Relaxed crystal structures

Li2CaAg (Pnna), relaxed in r2SCAN:
{"group": "Pnna", "cell": {"a": 7.481, "b": 7.405, "c": 6.57}, "sites": [["Li", "8e", 0.1047, 0.1174, 0.096], ["Ca", "4c", 0.25, 0, 0.5964], ["Ag", "4d", 0.4265, 0.25, 0.25]]}

LiCa4Ga (F-43m), relaxed in r2SCAN:
{"group": "F-43m", "cell": {"a": 14.828}, "sites": [["Li", "16e", 0.0758, 0.0758, 0.0758], ["Ca", "16e", 0.8444, 0.8444, 0.8444], ["Ca", "24f", 0.3082, 0, 0], ["Ca", "24g", 0.0536, 0.25, 0.25], ["Ga", "16e", 0.6391, 0.6391, 0.6391]]}

CaAg6Ga2 (P4/mmm), relaxed in r2SCAN:
{"group": "P4/mmm", "cell": {"a": 4.26, "c": 9.416}, "sites": [["Ca", "1a", 0, 0, 0], ["Ag", "1b", 0, 0, 0.5], ["Ag", "1d", 0.5, 0.5, 0.5], ["Ag", "4i", 0, 0.5, 0.2915], ["Ga", "2h", 0.5, 0.5, 0.1321]]}

Ca2Ag12Ga5 (R-3m), relaxed in r2SCAN:
{"group": "R-3m", "cell": {"a": 9.449, "c": 13.888}, "sites": [["Ca", "6c", 0, 0, 0.3385], ["Ga", "6c", 0, 0, 0.0915], ["Ga", "9d", 0.5, 0, 0.5], ["Ag", "18f", 0.304, 0, 0], ["Ag", "18h", 0.5035, 0.4965, 0.1522]]}

Li3AgZn (P21/m), relaxed in r2SCAN:
{"group": "P2_1/m", "cell": {"a": 5.937, "b": 4.138, "c": 6.387, "beta": 93.36}, "sites": [["Li", "2e", 0.047, 0.25, 0.3391], ["Li", "2e", 0.2536, 0.25, 0.7456], ["Li", "2e", 0.4412, 0.25, 0.1578], ["Ag", "2e", 0.658, 0.25, 0.5634], ["Zn", "2e", 0.8665, 0.25, 0.949]]}

Li3AgZn (R3m), relaxed in r2SCAN:
{"group": "R3m", "cell": {"a": 4.448, "c": 13.714}, "sites": [["Li", "3a", 0, 0, 0], ["Li", "3a", 0, 0, 0.4055], ["Li", "3a", 0, 0, 0.5997], ["Ag", "3a", 0, 0, 0.1963], ["Zn", "3a", 0, 0, 0.8059]]}

CaAg2Bi2 (Cmcm), relaxed in r2SCAN:
{"group": "Cmcm", "cell": {"a": 4.609, "b": 24.048, "c": 4.606}, "sites": [["Ca", "4c", 0, 0.1407, 0.25], ["Ag", "4c", 0, 0.5345, 0.25], ["Ag", "4c", 0, 0.9645, 0.25], ["Bi", "4c", 0, 0.3891, 0.25], ["Bi", "4c", 0, 0.7487, 0.25]]}

CaAg2Bi2 (P4/nmm), relaxed in r2SCAN:
{"group": "P4/nmm", "origin": 2, "cell": {"a": 4.674, "c": 12.617}, "sites": [["Ca", "2c", 0.25, 0.25, 0.2254], ["Ag", "2a", 0.75, 0.25, 0], ["Ag", "2c", 0.25, 0.25, 0.6438], ["Bi", "2b", 0.75, 0.25, 0.5], ["Bi", "2c", 0.25, 0.25, 0.8605]]}
